Relaxed structures: Fm-3m RbCl(100) on Pa-3 MgSe2(100)

2 cells of RbCl(100) on 1 of MgSe2(100), with [010] along [010]; the film is strained by −1.7% and −1.7% in the plane and +0.5% along its normal. The learned potential PET-MAD placed the film on the substrate, for up to three pairs of terminations. DFT then relaxed up to 6 Å on each side of the interface, with the rest of the substrate held and the rest of the film rigid, and the same atoms of each slab alone.

The interface (12 Cl, 12 Mg, 12 Rb and 24 Se atoms), relaxed in r2SCAN+rVV10:
60
Lattice="6.4411 0 0 0 6.4411 0 0 0 50.4" pbc="T T F"
Se 5.731 0.814 6.63
Se 3.928 4.031 6.626
Mg 3.337 0.027 7.556
Mg 6.322 3.251 7.556
Se 2.534 2.607 7.947
Se 0.686 5.831 7.95
Se 5.732 2.509 9.981
Se 3.929 5.727 9.982
Mg 3.185 3.2 10.573
Mg 0.034 6.424 10.576
Se 2.534 0.686 11.301
Se 0.686 3.907 11.301
Se 5.755 0.686 13.149
Se 3.907 3.907 13.149
Mg 3.22 0 13.835
Mg 0 3.22 13.835
Se 2.534 2.534 14.522
Se 0.686 5.755 14.522
Se 5.755 2.534 16.37
Se 3.907 5.755 16.37
Mg 0 0 17.056
Mg 3.22 3.22 17.056
Se 2.534 0.686 17.742
Se 0.686 3.907 17.742
Se 5.752 0.7 19.577
Se 3.904 3.92 19.578
Mg 6.415 3.219 20.305
Mg 3.241 6.439 20.306
Se 2.527 2.54 20.935
Se 0.687 5.761 20.936
Se 5.741 2.61 22.915
Se 3.913 5.83 22.916
Mg 0.08 0.062 23.408
Mg 3.132 3.282 23.405
Se 2.507 0.825 24.197
Se 0.706 4.044 24.196
Cl 6.417 0.232 27.169
Cl 3.218 3.45 27.181
Rb 3.22 0.208 27.411
Rb 6.414 3.431 27.407
Cl 3.214 0.23 30.63
Rb 6.435 0.233 30.571
Rb 3.219 3.449 30.575
Cl 0 3.454 30.627
Rb 3.217 0.232 33.888
Cl 6.437 0.232 33.888
Cl 3.217 3.453 33.888
Rb 6.437 3.453 33.888
Cl 3.217 0.232 37.183
Rb 6.437 0.232 37.183
Rb 3.217 3.453 37.183
Cl 6.437 3.453 37.183
Cl 0.003 0.24 40.489
Rb 3.226 0.24 40.478
Rb 0.006 3.461 40.478
Cl 3.224 3.461 40.489
Cl 3.217 0.238 43.75
Rb 6.439 0.237 43.748
Rb 3.218 3.458 43.748
Cl 6.438 3.459 43.75

The strained slab of Fm-3m RbCl(100) alone (12 Cl and 12 Rb atoms), relaxed in r2SCAN+rVV10:
24
Lattice="6.4411 0 0 0 6.4411 0 0 0 30.24" pbc="T T F"
Cl 0.009 0.247 6.911
Rb 3.228 0.25 6.9
Rb 0.005 3.463 6.915
Cl 3.228 3.47 6.906
Rb 0.003 0.24 10.186
Cl 3.225 0.237 10.168
Cl 0.005 3.463 10.178
Rb 3.223 3.455 10.182
Rb 3.218 0.234 13.478
Cl 6.439 0.234 13.478
Cl 3.218 3.454 13.478
Rb 6.439 3.454 13.478
Cl 3.218 0.234 16.773
Rb 6.439 0.234 16.773
Rb 3.218 3.454 16.773
Cl 6.439 3.454 16.773
Cl 0.005 0.242 20.079
Rb 3.228 0.242 20.068
Rb 0.007 3.462 20.068
Cl 3.225 3.462 20.079
Cl 3.219 0.24 23.34
Rb 6.44 0.239 23.338
Rb 3.219 3.46 23.338
Cl 6.439 3.461 23.34
